Relaxed surfaces of CrISeO6 (P3)

Miller indices refer to the conventional cell with roughly a = 9.0 Å, c = 5.0 Å. A slab's termination, or an adsorbate's site, needn't be the most stable one. Unless it was free, the lattice is the bulk crystal's, which may come from another functional.

A (0001) slab (6 Cr, 6 I, 36 O and 6 Se atoms, net moment 18 μB), relaxed in r2SCAN+U with the first 22 atoms held:
54
Lattice="8.9419 0 0 -4.4709 7.7439 0 0 0 24.5029" pbc="T T F"
O 7.423 0.563 10.794
O 1.247 1.034 10.794
O 4.743 6.147 10.794
O 4.746 1.014 11.093
O 2.976 3.127 11.093
O 5.691 3.603 11.093
O 0.349 3.561 11.389
O -1.562 5.661 11.389
O 1.213 6.266 11.389
I 6.096 0.195 11.985
I 1.592 2.367 11.985
I 5.725 5.182 11.985
Cr 0 5.163 12.518
O -1.349 4.134 13.506
O 1.565 4.509 13.506
O -0.216 6.845 13.506
O -0.422 1.585 13.819
O 3.31 6.586 13.819
O -2.888 7.317 13.819
O 3.394 1.436 14.115
O 6.001 2.221 14.115
O 4.018 4.086 14.115
Cr 0 5.163 7.285
O -1.135 3.786 7.491
O 1.759 4.868 7.491
O -0.624 6.834 7.491
O -0.395 1.54 8.479
O 3.334 6.632 8.479
O -2.939 7.316 8.479
O 3.39 1.433 8.67
O 6.006 2.22 8.67
O 4.017 4.091 8.67
Se -1.387 2.814 8.96
Se 2.727 5.136 8.96
Se -1.34 7.538 8.96
Cr 0 0 9.578
Cr 4.471 2.581 9.811
Se -1.395 2.802 14.552
Se 2.742 5.134 14.552
Se -1.346 7.551 14.552
Cr 0 0 14.945
Cr 4.471 2.581 15.284
O 0.782 1.379 16.151
O -3.667 6.377 16.151
O 2.886 7.731 16.151
O 4.911 1.072 16.569
O 2.944 2.955 16.569
O 5.558 3.717 16.569
I 6.544 1.012 17.42
I 2.076 1.571 17.42
I 4.793 5.161 17.42
O 1.178 2.436 18.662
O -2.95 5.505 18.662
O 1.772 7.546 18.662

A (01-11) slab (9 Cr, 9 I, 54 O and 9 Se atoms, net moment 27 μB), relaxed in r2SCAN+U with the first 31 atoms held:
81
Lattice="8.9419 0 0 -4.4709 9.428 0 0 0 27.8097" pbc="T T F"
I 7.35 1.131 11.644
O -1.583 4.472 11.557
O -1.22 9.035 11.616
O 4.122 9.239 11.835
Se 5.816 4.708 12.335
O 0.422 2.82 12.704
Cr 0 4.788 12.759
O -0.272 6.775 12.822
O 5.547 3.11 12.862
O -2.909 7.514 13.034
I -1.254 8.248 13.25
O 2.941 2.466 13.31
O 3.258 7.017 13.378
Cr 4.471 8.567 13.676
O 1.349 0.548 13.901
Se 1.41 2.267 14.031
O 7.377 0.24 14.115
O 1.519 5.001 14.053
O -1.247 4.614 14.322
O 4.924 0.934 14.374
Cr 4.471 2.84 14.48
O 4.196 4.801 14.556
I 2.846 5.983 14.822
Se 6.187 0.354 15.359
O 4.687 7.749 15.447
O 1.161 8.14 15.557
O 5.966 3.066 15.761
O 3.251 2.674 16.033
O -1.583 7.54 15.974
I -1.592 4.199 16.061
O -0.349 2.878 16.253
O -1.18 5.641 6.737
O 7.349 1.611 7.25
Se 5.76 1.49 7.671
O -0.155 3.645 8.315
O -4.028 9.325 8.269
I -1.27 5.122 8.409
O 5.652 0.072 8.506
Cr -0.052 1.741 8.54
O 5.987 4.277 8.454
O 3.243 3.866 8.901
O 5.665 6.85 8.876
O -1.523 8.75 8.883
Cr 4.491 5.363 9.233
Se -3.106 8.482 9.445
O 2.936 6.442 9.615
O 1.504 1.874 9.7
O 7.622 1.644 9.915
O 0.481 7.256 9.941
O 4.19 1.68 10.038
Cr -0.027 9.129 10.061
I 2.861 2.878 10.381
Se 1.793 6.651 10.862
O 4.709 4.647 10.98
O 1.197 5.032 11.161
O 5.972 0.007 11.31
Se -3.107 7.81 16.729
O 4.159 0.412 17.136
O 0.441 5.892 17.237
Cr 0.093 7.878 17.221
O 5.53 6.198 17.3
O 7.781 0.541 17.629
O 1.571 1.141 17.552
I 3.236 1.876 17.658
O 2.937 5.505 17.945
Cr -0.086 2.127 18.133
O 1.28 3.605 18.433
O 1.573 8.092 18.422
O -1.593 3.382 18.465
Se 1.366 5.311 18.58
O -1.274 7.802 18.717
Cr 4.58 5.936 18.905
O 4.846 4.025 19.049
O 4.228 7.841 19.275
I 2.914 9.198 19.268
O 5.598 1.612 19.438
Se 6.174 3.153 19.729
O -0.26 1.246 19.782
O -2.864 6.089 20.193
I -1.867 7.615 20.421
O -0.497 6.973 21.326

A (10-11) slab (9 Cr, 9 I, 54 O and 9 Se atoms, net moment 27 μB), relaxed in r2SCAN+U with the first 31 atoms held:
81
Lattice="8.9419 0 0 4.4709 9.428 0 0 0 27.953" pbc="T T F"
I 6.096 6.303 11.514
O 9.214 4.152 11.557
O 5.684 4.589 11.979
O 6.001 9.182 12.107
Se 3.061 0.499 12.173
O 8.52 8.491 12.228
O 2.909 4.093 12.323
O 12.336 8.538 12.555
Cr 8.942 0.72 12.867
I 10.196 4.039 13.087
O 1.22 2.233 13.254
O 4.255 6.272 13.387
O 10.525 6.839 13.375
O 7.447 1.841 13.526
O 4.82 2.367 13.522
Cr 4.471 4.327 13.535
O 7.781 6.238 13.792
Se 12.068 7.485 13.868
Cr 8.942 7.855 14.09
O 10.189 9.38 14.474
O 0.275 0.106 14.731
I 6.063 1.727 14.692
O 6.036 4.353 14.719
O 7.423 8.993 14.742
O 3.122 4.045 14.933
Se 7.226 5.48 15.261
O 8.489 4.353 15.461
I 6.096 9.371 15.931
O 9.214 7.219 15.974
O 5.684 7.656 16.396
O 1.53 2.822 16.524
O 9.259 1.06 6.834
Se 7.475 6.703 7.506
O 2.909 0.926 7.807
O 6.022 5.943 7.767
O 8.63 5.613 7.937
O 3.398 5.413 8.143
I 1.154 0.864 8.363
Cr 4.462 6.935 8.514
O 5.709 8.42 8.456
O 4.188 3.054 8.858
O 11.902 8.109 8.854
O 10.497 3.715 9.004
O 9.218 8.622 8.99
Cr 4.338 1.175 9.088
O 7.85 3.196 9.38
Se 3.144 4.282 9.405
Cr 8.981 4.756 9.716
O 6.154 1.204 9.831
O 10.234 6.291 10.129
I 10.565 8.075 10.109
O 7.413 5.94 10.328
O 4.698 6.502 10.332
O 3.129 0.951 10.508
Se 7.175 2.337 10.692
O 8.444 1.253 11.03
O 4.046 2.17 16.642
Se 3.028 3.611 16.568
O 11.832 7.156 16.567
O 7.805 2.237 17.11
Cr 8.937 3.824 17.295
I 10.266 7.15 17.567
O 10.168 5.295 17.718
O 13.118 9.359 17.782
O 6.018 0.547 17.949
O 7.383 4.925 17.901
Cr 4.284 7.4 17.914
O 4.686 5.412 18.015
O 7.803 9.319 18.295
Se 7.596 1.133 18.383
Cr 4.408 1.559 18.412
O 11.741 7.218 19.01
O 5.591 3.091 19.069
I 6.041 4.887 19.097
O 5.912 7.381 19.14
O 9.29 3.246 19.188
O 2.928 2.342 19.423
Se 7.249 8.389 19.71
O 8.393 7.228 19.859
I 1.894 3.734 20.049
O 1.549 3.174 21.677
